Relaxed structures from a DFT study of F on O's site in amorphous In-Zn oxide (In:Zn = 2:1)

They can include metastable forms and reference structures, such as a clean host or a free molecule. Learned potentials proposed many of the starting structures, and made any amorphous part.

A periodic cell (FIn48O95Zn24, charge +1), relaxed in r2SCAN:
168
Lattice="13.0018 0 0 0 13.0018 0 0 0 13.0018" pbc="T T T"
O 7.529 10.091 0.019
O 3.92 4.053 0.11
O 6.826 12.995 0.072
O 6.767 5.208 0.154
In 8.839 4.756 0.318
O 4.668 7.36 0.396
Zn 2.639 2.754 0.693
Zn 12.574 3.911 0.671
O 7.815 2.905 0.928
In 5.687 3.365 1.059
O 2.223 6.207 1.06
O 4.265 1.657 1.283
Zn 0.32 6.693 1.251
O 9.826 12.13 1.314
In 2.956 8.251 1.42
O 10.93 3.17 1.523
Zn 5.977 6.331 1.496
Zn 10.125 10.228 1.609
O 12.162 10.559 1.684
O 0.076 0.784 1.799
In 10.788 1.128 1.759
In 7.801 12.285 1.838
O 4.735 9.509 1.901
Zn 4.551 11.404 2.025
O 12.779 5.148 2.162
O 9.213 5.182 2.342
O 1.009 8.134 2.519
O 7.035 7.482 2.601
O 10.366 8.592 2.593
O 3.065 12.405 2.622
O 8.756 1.067 2.726
O 2.267 3.121 2.696
O 4.984 4.877 2.662
In 2.917 5.207 2.745
Zn 12.58 12.193 2.844
O 6.273 2.589 3.027
In 8.331 3.166 3.036
O 6.069 12.191 3.032
In 3.421 1.385 3.25
Zn 0.594 2.027 3.233
In 11.136 4.526 3.25
In 12.313 9.124 3.202
In 9.003 7.089 3.315
O 3.611 7.331 3.258
In 5.408 8.347 3.543
O 11.36 0.503 3.796
O 8.563 11.217 3.776
Zn 6.152 0.955 3.957
O 0.274 10.899 4.076
In 9.424 0.013 4.436
O 9.941 3.167 4.436
O 12.694 3.299 4.428
In 2.243 11.701 4.368
O 1.668 0.828 4.488
In 5.586 3.938 4.515
In 1.927 7.91 4.479
O 2.957 9.765 4.508
O 7.572 4.433 4.595
O 10.452 6.004 4.687
O 2.337 5.696 4.784
O 4.611 1.809 4.952
O 8.755 8.278 4.987
In 6.613 11.359 5.048
O 12.821 8.343 5.104
Zn 9.421 10.034 5.231
O 7.396 0.383 5.329
F 5.688 6.857 5.275
O 5.77 9.373 5.32
In 0.901 4.497 5.62
In 11.369 2.261 5.738
O 4.566 11.925 5.675
Zn 11.399 7.146 5.944
O 10.967 10.988 5.921
In 9.136 4.617 5.96
In 12.968 10.327 6.116
O 9.866 0.913 6.288
O 4.968 4.488 6.389
In 7.284 8.151 6.383
In 3.916 9.999 6.35
In 3.95 6.263 6.466
O 2.791 8.002 6.498
O 7.915 10.528 6.481
O 1.61 11.677 6.458
Zn 4.532 0.654 6.592
In 1.453 0.824 6.593
O 1.707 2.952 6.633
O 12.989 6.001 6.757
O 10.932 3.931 6.982
O 7.982 6.126 7.034
O 12.425 0.97 7.223
In 7.926 1.161 7.228
In 10.861 12.412 7.439
O 8.021 3.289 7.537
O 10.588 7.729 7.58
O 0.257 9.239 7.828
O 6.007 0.504 7.922
In 1.188 7.38 7.861
O 3.058 1.07 7.981
In 6.397 4.902 7.976
O 2.616 5.525 8.023
O 5.237 6.893 8.24
In 2.8 3.377 8.339
O 4.661 10.19 8.29
O 8.938 12.552 8.344
In 12.074 5.001 8.426
O 7.736 8.618 8.395
Zn 8.044 10.776 8.351
In 9.017 6.897 8.794
O 4.961 3.558 8.943
O 11.473 11.161 8.985
Zn 5.436 11.864 9.031
Zn 12.51 1.9 9.058
In 11.564 8.885 9.061
O 0.428 3.614 9.186
In 8.995 3.63 9.536
O 10.326 5.288 9.525
O 2.388 8.08 9.481
In 5.769 1.787 9.618
O 12.712 6.819 9.585
In 6.065 8.776 9.595
Zn 3.247 9.804 9.624
O 10.665 2.096 9.701
O 7.615 5.337 9.705
In 3.666 6.421 9.651
Zn 9.459 0.585 9.869
O 7.818 1.844 9.922
O 6.9 10.876 9.938
In 2.625 0.63 10.084
In 0.185 11.462 10.084
O 0.48 0.588 10.163
O 2.302 11.377 10.152
O 10.053 8.047 10.337
O 4.709 0.119 10.385
O 2.769 2.793 10.386
O 12.893 9.425 10.695
O 4.525 9.091 10.943
O 4.853 5.554 11.02
Zn 1.071 4.014 11.059
In 1.09 7.654 11.132
Zn 4.354 3.663 11.194
O 2.098 5.795 11.155
In 11.177 6.304 11.306
Zn 6.7 5.99 11.352
O 7.023 7.935 11.354
O 8.919 12.857 11.519
Zn 11.047 2.703 11.62
O 9.208 3.41 11.711
Zn 7.445 11.561 11.699
O 5.736 2.275 11.823
O 12.068 4.424 11.807
In 8.905 8.584 12.078
In 7.863 1.728 12.166
O 2.567 0.336 12.272
In 2.483 11.156 12.31
O 0.311 11.641 12.268
Zn 10.417 12.096 12.436
In 4.757 0.419 12.621
O 11.315 0.953 12.574
Zn 3.551 5.899 12.597
O 9.554 6.6 12.61
O 12.559 7.468 12.641
O 10.411 10.061 12.552
In 0.447 0.748 12.659
O 0.962 2.822 12.774
O 1.864 9.188 12.809
In 5.589 9.198 12.792
In 12.528 9.678 12.802
O 4.459 11.306 12.979

A periodic cell (FIn48O95Zn24, charge +1), relaxed in HSE06:
168
Lattice="13.0018 0 0 0 13.0018 0 0 0 13.0018" pbc="T T T"
O 3.921 4.041 0.128
O 6.756 5.206 0.143
O 6.815 12.999 0.077
In 8.81 4.774 0.313
O 4.666 7.368 0.391
Zn 2.623 2.761 0.716
Zn 12.566 3.909 0.675
O 7.787 2.914 0.926
In 5.671 3.353 1.08
O 2.239 6.204 1.09
O 4.256 1.645 1.298
Zn 0.334 6.698 1.257
O 9.798 12.118 1.319
In 2.963 8.247 1.423
Zn 5.977 6.327 1.488
O 10.946 3.149 1.553
Zn 10.132 10.212 1.588
O 12.166 10.53 1.661
O 0.102 0.774 1.793
In 10.805 1.119 1.75
In 7.8 12.353 1.849
O 4.736 9.506 1.896
Zn 4.553 11.406 2.039
O 12.747 5.162 2.153
O 9.214 5.18 2.33
O 1.03 8.136 2.529
O 7.046 7.461 2.608
O 10.383 8.593 2.606
O 8.771 1.094 2.715
O 2.262 3.123 2.71
O 4.977 4.87 2.676
O 3.085 12.401 2.691
In 2.924 5.208 2.764
Zn 12.575 12.168 2.811
O 6.287 2.596 3.035
In 8.339 3.178 3.028
O 6.087 12.201 3.031
In 12.332 9.115 3.19
In 3.401 1.387 3.263
Zn 0.574 2.015 3.261
In 11.134 4.521 3.251
In 9.023 7.094 3.308
O 3.625 7.352 3.268
In 5.43 8.343 3.523
O 11.353 0.464 3.739
O 8.568 11.255 3.796
Zn 6.145 0.962 3.969
O 0.264 10.884 4.065
In 9.436 0.045 4.42
O 9.944 3.176 4.441
In 2.203 11.707 4.395
O 1.666 0.841 4.507
O 12.689 3.303 4.469
In 5.601 3.938 4.512
In 1.943 7.912 4.487
O 7.58 4.42 4.594
O 2.921 9.783 4.569
O 10.448 6.001 4.676
O 2.326 5.696 4.772
O 4.605 1.809 4.941
O 8.771 8.283 4.973
In 6.641 11.374 5.043
O 12.832 8.335 5.088
Zn 9.422 10.054 5.22
O 7.41 0.399 5.326
F 5.697 6.887 5.308
O 5.802 9.383 5.274
In 0.921 4.497 5.632
O 4.617 11.911 5.708
In 11.346 2.32 5.793
Zn 11.416 7.134 5.941
O 10.98 10.98 5.942
In 9.126 4.637 5.952
In 12.962 10.31 6.109
O 9.884 0.915 6.267
In 3.982 9.98 6.329
O 4.989 4.501 6.371
In 7.315 8.161 6.366
In 3.97 6.26 6.495
O 2.809 7.974 6.498
O 7.913 10.521 6.48
O 1.531 11.72 6.451
Zn 4.54 0.649 6.596
In 1.428 0.846 6.602
O 1.713 2.963 6.657
O 0.004 5.985 6.772
O 10.899 3.978 6.999
O 7.985 6.124 7.033
O 12.408 1.009 7.229
In 7.937 1.169 7.21
In 10.881 12.422 7.426
O 8.028 3.275 7.546
O 10.6 7.705 7.588
O 0.254 9.202 7.802
O 6.029 0.512 7.925
In 1.204 7.369 7.856
O 3.048 1.059 7.971
In 6.405 4.894 7.973
O 2.628 5.506 8.028
In 2.842 3.363 8.329
O 5.225 6.857 8.263
O 4.661 10.174 8.278
Zn 8.058 10.8 8.339
O 8.966 12.579 8.327
In 12.061 5.022 8.44
O 7.724 8.597 8.375
In 9.018 6.894 8.789
O 4.976 3.53 8.912
O 11.509 11.16 8.954
Zn 5.432 11.862 9.026
Zn 12.499 1.907 9.082
In 11.579 8.869 9.051
O 0.384 3.63 9.204
In 8.991 3.636 9.549
O 10.318 5.295 9.541
O 2.389 8.059 9.486
In 5.771 1.777 9.617
O 12.71 6.822 9.591
In 6.08 8.786 9.59
Zn 3.249 9.79 9.612
O 10.647 2.108 9.719
O 7.615 5.322 9.688
In 3.653 6.399 9.657
Zn 9.428 0.603 9.875
O 6.912 10.882 9.913
O 7.803 1.866 9.954
In 2.622 0.628 10.078
In 0.191 11.462 10.081
O 0.488 0.577 10.15
O 2.299 11.364 10.152
O 10.057 8.048 10.323
O 4.698 0.122 10.373
O 2.769 2.787 10.358
O 12.895 9.425 10.684
O 4.552 9.121 10.932
O 4.829 5.526 11.016
Zn 1.052 4.022 11.055
In 1.082 7.654 11.126
Zn 4.335 3.641 11.212
O 2.09 5.807 11.17
Zn 6.676 5.977 11.329
In 11.171 6.306 11.314
O 7.027 7.909 11.309
O 8.904 12.873 11.528
Zn 11.025 2.709 11.634
O 9.189 3.417 11.73
Zn 7.442 11.561 11.697
O 5.712 2.254 11.821
O 12.049 4.435 11.823
In 8.893 8.57 12.044
In 7.837 1.741 12.171
O 2.56 0.33 12.257
In 2.479 11.151 12.297
O 0.315 11.637 12.256
Zn 10.391 12.097 12.445
O 10.4 10.05 12.541
In 4.741 0.419 12.623
O 11.324 0.947 12.588
Zn 3.547 5.887 12.607
O 9.546 6.605 12.6
O 12.565 7.475 12.636
In 0.452 0.742 12.664
O 0.956 2.814 12.767
O 1.878 9.188 12.809
In 5.574 9.195 12.781
In 12.52 9.677 12.777
O 7.51 10.046 12.957
O 4.434 11.323 12.993

A periodic cell (FIn48O95Zn24, charge -1), relaxed in r2SCAN:
168
Lattice="13.0018 0 0 0 13.0018 0 0 0 13.0018" pbc="T T T"
In 12.559 9.537 0.005
O 3.79 3.954 0.122
O 6.867 12.948 0.078
O 6.664 5.18 0.156
O 4.481 11.213 0.168
In 8.723 4.694 0.271
O 4.484 7.554 0.443
Zn 2.704 2.396 0.567
Zn 12.645 3.702 0.622
O 7.746 2.825 0.956
O 2.149 6.221 0.977
Zn 0.156 6.508 1.019
In 5.638 3.38 1.153
Zn 5.666 6.374 1.35
O 9.679 12.149 1.259
O 4.442 1.581 1.352
In 2.624 8.262 1.458
Zn 9.874 10.162 1.52
O 11.108 3.023 1.598
O 0.063 0.582 1.749
In 10.824 1.002 1.746
O 0.3 8.31 1.694
O 11.807 10.54 1.86
In 7.774 12.533 1.985
O 0.004 4.966 2.088
O 5.692 9.659 2.149
O 9.408 5.041 2.2
O 9.992 8.353 2.243
Zn 4.709 11.274 2.277
O 4.653 4.916 2.436
O 2.155 2.759 2.523
In 2.504 4.825 2.461
O 3.127 12.252 2.597
O 8.893 1.148 2.862
O 6.752 6.771 2.86
Zn 12.497 12.043 2.88
In 8.469 3.233 3.071
In 11.308 4.457 3.242
In 11.957 8.829 3.159
O 6.074 12.553 3.172
In 3.439 1.214 3.273
Zn 0.475 1.794 3.276
O 6.375 3.041 3.283
In 8.908 6.839 3.334
O 11.52 0.595 3.815
In 5.964 8.5 3.792
O 8.579 11.4 3.822
In 5.916 5.022 4.116
O 0.319 10.779 4.056
Zn 6.202 1.377 4.209
F 4.43 6.981 4.248
O 2.181 5.74 4.297
In 2.24 7.962 4.273
In 2.221 11.515 4.296
O 1.631 0.666 4.45
O 12.823 3.306 4.449
O 3.432 9.775 4.372
O 10.037 3.21 4.512
O 7.958 4.974 4.452
O 8.043 8.417 4.542
In 9.656 0.08 4.62
O 10.589 6.028 4.585
O 0.253 8.127 4.82
O 4.47 1.567 5.028
O 10.916 8.958 4.982
Zn 9.375 10.018 5.007
In 6.815 11.642 5.075
O 7.566 0.614 5.402
In 1.126 4.567 5.561
In 11.54 2.344 5.819
Zn 11.543 7.213 5.842
In 12.564 10.073 5.85
O 10.896 11.469 5.81
O 5.57 8.56 5.929
O 4.972 11.781 5.895
In 9.325 4.706 5.989
O 5.41 5.121 6.121
O 2.774 8.126 6.431
In 3.88 10.099 6.449
O 7.951 10.452 6.433
O 2.099 11.598 6.408
In 1.638 0.742 6.537
O 10.004 1.106 6.463
O 1.855 2.941 6.537
In 4.357 6.806 6.584
In 7.551 8.266 6.552
Zn 4.592 0.538 6.664
O 0.098 5.996 6.686
O 11.038 3.987 7.033
O 8.124 6.231 7.061
O 12.642 0.999 7.263
In 8.02 1.262 7.349
O 8.134 3.414 7.485
In 11.017 12.534 7.54
O 10.646 7.642 7.581
O 0.151 9.292 7.648
In 1.236 7.479 7.716
O 2.838 5.575 7.84
In 6.526 4.927 7.921
O 6.083 0.52 7.968
O 3.122 1.046 8.031
In 2.879 3.401 8.266
O 9.002 12.538 8.313
In 12.215 5.066 8.386
O 4.701 10.201 8.39
Zn 8.164 10.782 8.358
O 5.389 6.975 8.495
O 7.93 8.707 8.555
O 5.053 3.556 8.69
In 9.107 6.875 8.866
Zn 5.514 11.866 9.05
Zn 12.633 1.9 9.093
O 0.546 3.62 9.139
In 11.61 8.853 9.053
O 11.488 11.202 9.061
O 12.847 6.867 9.398
O 2.46 8.09 9.412
In 9.08 3.608 9.518
O 10.431 5.23 9.512
In 5.746 1.822 9.608
In 3.66 6.35 9.625
O 10.737 2.043 9.67
O 7.686 5.3 9.71
In 6.131 8.819 9.666
Zn 3.315 9.807 9.718
O 7.855 1.85 9.787
Zn 9.505 0.546 9.861
O 6.989 10.912 9.941
In 2.675 0.595 10.117
In 0.197 11.407 10.2
O 2.326 11.377 10.232
O 0.517 0.556 10.271
O 2.894 2.769 10.313
O 4.76 0.097 10.428
O 10.147 7.975 10.366
O 12.875 9.399 10.702
Zn 1.122 3.957 11.036
In 1.103 7.658 11.027
O 4.629 9.234 11.043
O 4.823 5.508 11.068
O 2.097 5.754 11.078
Zn 4.355 3.626 11.279
Zn 6.691 5.962 11.312
In 11.152 6.154 11.302
O 7.048 7.87 11.377
O 8.931 12.878 11.502
Zn 11.065 2.591 11.609
O 9.215 3.324 11.71
Zn 7.535 11.516 11.718
O 5.77 2.26 11.776
O 12.091 4.285 11.781
In 7.851 1.692 12.147
In 8.969 8.503 12.076
O 2.655 0.346 12.351
O 12.514 7.278 12.384
In 2.549 11.088 12.383
O 0.395 11.517 12.401
Zn 10.401 12.01 12.424
O 11.314 0.852 12.543
O 9.469 6.462 12.5
O 10.493 10.026 12.499
Zn 3.489 5.885 12.585
O 1.899 9.096 12.625
In 4.833 0.313 12.666
In 0.44 0.631 12.654
O 1.011 2.689 12.659
In 5.655 9.262 12.912
O 7.675 10.011 12.945

A periodic cell (FIn48O95Zn24, charge -1), relaxed in HSE06:
168
Lattice="13.0018 0 0 0 13.0018 0 0 0 13.0018" pbc="T T T"
O 3.806 3.955 0.126
O 6.651 5.174 0.139
O 6.847 12.952 0.081
O 4.445 11.22 0.189
In 8.69 4.699 0.273
O 4.482 7.557 0.444
Zn 2.691 2.426 0.582
Zn 12.644 3.693 0.639
O 7.712 2.823 0.95
O 2.147 6.197 0.987
Zn 0.156 6.497 0.996
In 5.627 3.373 1.171
Zn 5.667 6.366 1.343
O 9.667 12.139 1.268
O 4.425 1.584 1.356
In 2.603 8.241 1.472
Zn 9.886 10.149 1.525
O 11.132 2.994 1.636
O 0.252 8.302 1.649
O 0.081 0.572 1.741
In 10.838 0.985 1.742
O 11.811 10.52 1.873
In 7.781 12.572 1.98
O 12.966 4.978 2.091
O 9.393 5.015 2.192
O 5.673 9.652 2.171
O 9.983 8.337 2.26
Zn 4.709 11.284 2.313
O 4.665 4.902 2.45
O 2.15 2.787 2.535
In 2.525 4.844 2.487
O 3.138 12.268 2.658
O 8.906 1.16 2.849
O 6.762 6.76 2.85
Zn 12.519 12.022 2.875
In 8.473 3.229 3.071
In 11.946 8.794 3.139
In 11.3 4.446 3.246
O 6.107 12.546 3.174
In 3.406 1.233 3.282
Zn 0.447 1.789 3.29
O 6.39 3.043 3.296
In 8.907 6.824 3.33
O 11.515 0.562 3.774
In 5.978 8.476 3.784
O 8.602 11.419 3.826
In 5.929 5.02 4.119
O 0.342 10.805 4.098
Zn 6.192 1.372 4.212
F 4.45 6.967 4.248
O 2.182 5.733 4.31
In 2.242 7.988 4.256
In 2.227 11.544 4.348
O 7.962 4.977 4.448
O 3.414 9.806 4.42
O 1.616 0.698 4.469
O 10.03 3.217 4.522
O 12.807 3.309 4.485
O 8.037 8.394 4.543
In 9.677 0.088 4.608
O 10.58 6.02 4.574
O 0.246 8.124 4.785
O 4.46 1.536 5.019
O 10.908 8.946 4.96
Zn 9.367 10.005 4.988
In 6.86 11.659 5.074
O 7.587 0.63 5.393
In 1.129 4.569 5.565
Zn 11.544 7.199 5.833
In 12.523 10.046 5.823
O 10.905 11.466 5.819
In 11.523 2.387 5.861
O 5.579 8.545 5.914
O 5.053 11.759 5.928
In 9.313 4.716 5.984
O 5.431 5.134 6.12
O 10.02 1.101 6.444
O 2.784 8.106 6.421
In 3.921 10.103 6.446
O 7.964 10.438 6.419
O 2.206 11.694 6.437
In 1.641 0.787 6.548
In 7.545 8.261 6.546
O 1.865 2.969 6.561
In 4.367 6.804 6.589
Zn 4.588 0.505 6.665
O 0.116 5.992 6.689
O 11.019 4.029 7.04
O 8.13 6.231 7.062
O 12.64 1.022 7.265
In 8.03 1.265 7.332
O 8.144 3.402 7.489
In 11.033 12.539 7.529
O 10.66 7.626 7.587
O 0.14 9.281 7.608
In 1.246 7.491 7.7
O 2.87 5.559 7.85
In 6.535 4.919 7.915
O 6.103 0.526 7.966
O 3.129 1.071 8.039
In 2.93 3.402 8.26
Zn 8.178 10.79 8.335
O 9.025 12.557 8.3
In 12.209 5.093 8.39
O 4.701 10.193 8.389
O 5.381 6.982 8.495
O 7.931 8.699 8.533
O 5.082 3.536 8.676
In 9.11 6.878 8.861
In 11.633 8.829 9.046
O 11.526 11.213 9.037
Zn 5.517 11.863 9.05
Zn 12.623 1.906 9.109
O 0.496 3.639 9.158
O 12.876 6.889 9.359
O 2.461 8.09 9.413
In 9.079 3.612 9.527
O 10.431 5.237 9.528
In 5.752 1.807 9.599
In 3.654 6.358 9.619
O 10.72 2.048 9.684
O 7.693 5.287 9.688
In 6.148 8.824 9.662
Zn 3.328 9.803 9.723
O 7.848 1.866 9.808
Zn 9.474 0.556 9.866
O 7.007 10.916 9.914
In 2.676 0.603 10.115
In 0.204 11.408 10.2
O 2.321 11.37 10.238
O 0.528 0.551 10.269
O 2.893 2.779 10.294
O 4.751 0.098 10.421
O 10.154 7.967 10.358
O 12.872 9.403 10.696
Zn 1.106 3.967 11.031
O 4.806 5.503 11.047
In 1.095 7.661 11.013
O 4.667 9.268 11.043
O 2.093 5.772 11.078
Zn 4.353 3.622 11.282
Zn 6.673 5.953 11.286
In 11.12 6.137 11.329
O 7.079 7.839 11.305
O 8.914 12.888 11.515
Zn 11.04 2.591 11.622
O 9.192 3.328 11.726
Zn 7.522 11.515 11.711
O 5.751 2.239 11.757
O 12.065 4.284 11.812
In 8.951 8.493 12.046
In 7.821 1.701 12.144
O 2.651 0.334 12.339
O 12.514 7.257 12.346
In 2.534 11.084 12.376
O 0.387 11.512 12.394
Zn 10.377 12.009 12.437
O 9.453 6.466 12.515
O 10.475 10.01 12.511
O 11.32 0.846 12.554
Zn 3.481 5.881 12.58
O 1.902 9.095 12.636
In 4.814 0.314 12.672
In 0.443 0.626 12.655
O 1.005 2.682 12.657
In 5.611 9.284 12.934
O 7.63 9.976 12.896
In 12.548 9.531 12.996

A periodic cell (In48O96Zn24), relaxed in r2SCAN:
168
Lattice="13.0018 0 0 0 13.0018 0 0 0 13.0018" pbc="T T T"
O 3.856 3.94 0.055
O 6.601 5.153 0.091
O 4.393 11.228 0.117
O 6.825 12.964 0.104
In 8.665 4.766 0.254
O 4.505 7.499 0.275
Zn 2.651 2.563 0.66
Zn 12.727 3.845 0.765
O 7.747 2.856 0.967
O 2.183 6.175 1.004
In 5.627 3.328 1.151
Zn 0.248 6.675 1.246
Zn 5.566 6.288 1.298
O 9.759 12.06 1.282
O 4.344 1.595 1.374
In 2.825 8.169 1.4
Zn 9.982 10.1 1.501
O 0.178 0.491 1.663
In 10.894 0.962 1.749
O 11.998 10.35 1.703
O 5.515 9.668 2.018
In 7.834 12.495 1.953
O 11.705 2.848 2.087
O 9.549 4.944 2.161
Zn 4.661 11.353 2.231
O 0.085 5.122 2.297
O 10.127 8.346 2.325
O 4.619 4.847 2.471
O 2.084 2.908 2.583
O 0.885 8.052 2.594
In 2.486 4.994 2.718
Zn 12.625 11.966 2.698
O 3.085 12.268 2.692
O 8.972 1.14 2.805
O 6.725 6.67 2.774
In 8.537 3.201 3.067
O 6.099 12.513 3.109
Zn 0.291 1.903 3.235
O 3.75 7.55 3.155
In 12.071 8.899 3.242
In 3.284 1.276 3.289
O 6.434 2.988 3.267
In 8.937 6.806 3.299
In 11.401 4.511 3.427
In 5.738 8.348 3.546
O 11.556 0.388 3.712
O 8.596 11.393 3.804
O 0.234 10.678 3.98
Zn 6.141 1.321 4.141
In 5.983 4.921 4.056
O 1.51 0.76 4.437
O 8.012 4.999 4.376
In 2.087 8.001 4.43
O 7.981 8.375 4.429
In 2.074 11.604 4.373
O 3.147 9.848 4.487
In 9.719 0.048 4.622
O 10.042 3.238 4.587
O 12.825 3.449 4.739
O 2.397 5.762 4.711
O 10.582 6.095 4.664
Zn 9.302 9.909 4.893
O 4.435 1.513 4.997
O 10.979 9.062 5.001
In 6.794 11.64 5.007
O 7.541 0.595 5.335
O 0.324 8.278 5.51
O 5.428 8.214 5.657
O 4.897 11.689 5.822
In 1.147 4.639 5.914
Zn 11.433 7.336 5.939
O 10.806 11.52 5.916
In 11.469 2.492 6.036
In 9.258 4.735 6.016
O 5.403 5.01 6.019
In 12.589 10.359 5.977
In 4.107 9.843 6.335
In 7.412 8.172 6.42
O 7.796 10.353 6.351
O 1.381 11.674 6.393
O 9.941 1.145 6.455
In 4.12 6.5 6.484
Zn 4.535 0.459 6.613
In 1.429 0.781 6.551
O 2.845 8.097 6.572
O 1.791 2.872 6.659
O 0.057 6.061 6.967
O 8.062 6.223 7.041
O 10.876 4.098 7.224
In 7.94 1.268 7.282
O 12.496 1.091 7.378
O 8.051 3.413 7.456
In 1.021 7.842 7.571
In 10.904 12.6 7.626
O 10.609 7.654 7.685
O 2.827 5.32 7.784
O 6.028 0.444 7.914
In 6.457 4.926 7.904
O 12.982 9.621 7.945
O 3.072 0.895 7.965
In 3.051 3.22 8.212
O 4.667 10.127 8.325
Zn 8.049 10.745 8.27
O 8.854 12.533 8.281
O 5.235 6.891 8.378
O 7.774 8.65 8.438
O 5.118 3.428 8.642
In 12.073 5.18 8.592
In 8.996 6.886 8.894
Zn 5.462 11.806 9.016
Zn 12.55 1.951 9.197
In 11.435 8.919 9.194
O 0.336 3.691 9.31
O 11.265 11.383 9.288
O 2.247 8.047 9.364
In 9.018 3.623 9.501
In 3.49 6.32 9.528
In 5.77 1.711 9.604
In 6.02 8.754 9.598
Zn 3.204 9.746 9.599
O 10.648 2.055 9.739
O 7.579 5.311 9.684
O 10.277 5.29 9.693
Zn 9.429 0.526 9.84
O 7.834 1.847 9.772
O 12.513 6.888 9.803
O 6.928 10.852 9.912
In 0.171 11.427 10.044
In 2.661 0.551 10.077
O 0.513 0.585 10.246
O 2.28 11.336 10.158
O 2.883 2.73 10.261
O 4.739 0.033 10.408
O 9.951 8.071 10.398
O 12.866 9.427 10.724
O 4.714 5.473 10.934
Zn 1.169 3.927 11.038
O 4.482 9.193 10.954
O 2.018 5.774 11.092
In 1.021 7.645 11.103
Zn 4.373 3.579 11.218
Zn 6.558 5.957 11.266
O 6.92 7.87 11.335
In 11.112 6.288 11.454
O 8.864 12.901 11.511
Zn 10.994 2.716 11.64
O 9.116 3.371 11.714
Zn 7.454 11.554 11.667
O 5.741 2.205 11.767
O 11.889 4.403 12.089
In 8.804 8.57 12.073
In 7.826 1.711 12.164
O 2.622 0.332 12.283
In 2.464 11.123 12.328
O 0.327 11.594 12.263
Zn 10.348 12.066 12.393
Zn 3.447 5.806 12.535
O 10.376 10.073 12.459
In 0.424 0.703 12.582
O 11.256 0.967 12.59
O 9.401 6.602 12.621
In 4.772 0.332 12.675
O 1.002 2.781 12.664
O 12.513 7.464 12.688
O 1.811 9.159 12.834
In 5.562 9.294 12.795
In 12.47 9.671 12.806
O 7.546 10.057 12.908
